Relaxed surfaces of SnLiP (P63mc)

Miller indices refer to the conventional cell with roughly a = 3.8 Å, c = 10.0 Å. A slab's termination, or an adsorbate's site, needn't be the most stable one. Unless it was free, the lattice is the bulk crystal's, which may come from another functional.

A (0001) slab (4 Li, 4 P and 4 Sn atoms), relaxed in r2SCAN+rVV10 with the first 6 atoms held:
12
Lattice="3.8327 0 0 -1.9163 3.3192 0 0 0 32.7117" pbc="T T F"
Li 1.916 1.106 12.345
P 0 2.213 13.788
Sn 0 0 15.162
Li 0 2.213 17.549
P 1.916 1.106 18.993
Sn 0 0 20.367
Li 0 2.213 7.388
P 1.916 1.106 8.439
Sn 0 0 9.893
Li 1.916 1.106 22.658
P 0 2.213 23.834
Sn 0 0 25.252

A (10-10) slab (10 Li, 10 P and 10 Sn atoms), relaxed in r2SCAN+rVV10 with the first 16 atoms held:
30
Lattice="3.8327 0 0 0 10.4092 0 0 0 30.876" pbc="T T F"
Li 0 2.342 11.566
P 0 8.99 11.566
P 1.916 3.786 12.672
Li 1.916 7.547 12.672
Sn 0 5.16 13.778
Sn 0 10.365 13.778
Li 1.916 2.342 14.885
P 1.916 8.99 14.885
P 0 3.786 15.991
Li 0 7.547 15.991
Sn 1.916 5.16 17.098
Sn 1.916 10.365 17.098
Li 0 2.342 18.204
P 0 8.99 18.204
P 1.916 3.786 19.31
Li 1.916 7.547 19.31
Sn 0 10.163 7.491
P 1.916 8.6 8.225
Li 0 6.8 8.747
Li 1.916 2.615 8.852
P 0 4.2 9.181
Sn 1.916 10.243 10.337
Sn 1.916 5.264 10.533
Sn 0 0.059 20.343
Sn 0 5.038 20.539
P 1.916 9.405 21.695
Li 0 7.82 22.024
Li 1.916 1.596 22.129
P 0 3.396 22.651
Sn 1.916 4.959 23.385

A (10-13) slab (10 Li, 10 P and 10 Sn atoms), relaxed in r2SCAN+rVV10 with the first 12 atoms held:
30
Lattice="3.8327 0 0 1.9163 14.4051 0 0 0 27.8205" pbc="T T F"
P 3.833 8.728 11.736
Li 1.916 13.74 11.937
P 1.916 1.143 12.135
Sn 3.833 2.901 12.286
Li 3.833 6.155 12.337
Sn 1.916 8.956 13.485
P 1.916 6.433 14.134
Li 3.833 11.446 14.335
P 1.916 13.253 14.534
Sn 1.916 0.606 14.684
Li 1.916 3.861 14.735
Sn 3.833 6.662 15.884
Li 3.832 4.93 7.568
P 1.916 6.495 7.765
Sn 3.832 8.167 7.851
Li 3.833 11.016 8.437
P 3.833 3.528 9.644
Li 1.916 1.896 9.767
P 1.917 11.832 9.768
Sn 1.916 5.322 10.128
Li 1.917 9.231 10.141
Sn 3.833 11.405 11.448
P 3.833 4.1 16.452
Li 3.833 1.646 16.616
P 3.833 10.695 16.755
Li 1.916 9.064 16.931
Sn 1.916 12.315 17.004
P 1.917 1.194 18.154
Sn 1.916 3.864 18.262
Sn 1.916 14.292 19.285

A (10-11) slab (10 Li, 10 P and 10 Sn atoms), relaxed in r2SCAN+rVV10 with the first 14 atoms held:
30
Lattice="3.8327 0 0 1.9163 10.9256 0 0 0 29.8935" pbc="T T F"
Sn 1.916 8.866 11.685
P 1.916 1.926 11.795
P 3.833 7.221 12.322
Li 1.916 5.509 12.938
Sn 3.833 2.899 13.267
Li 3.833 10.804 13.465
Sn 3.833 7.858 14.848
P 3.833 0.918 14.957
P 1.916 6.213 15.484
Li 3.833 4.501 16.1
Sn 1.916 1.891 16.429
Li 1.916 9.796 16.627
Sn 1.916 6.85 18.01
P 3.833 10.835 18.12
Li 1.917 1.553 7.386
Sn 3.832 9.645 8.067
P 3.833 2.424 8.538
P 1.916 8.337 9.119
Sn 1.917 3.628 9.765
Li 3.83 6.476 9.828
Li 3.833 0.82 10.478
P 3.833 5.22 18.608
Sn 3.833 1.204 19.264
Li 1.916 3.754 19.331
Li 3.833 9.78 20.655
Li 3.833 2.761 21.346
Sn 3.833 5.693 21.305
P 3.833 0.208 21.701
P 1.916 4.028 21.97
Sn 1.916 1.363 23.127
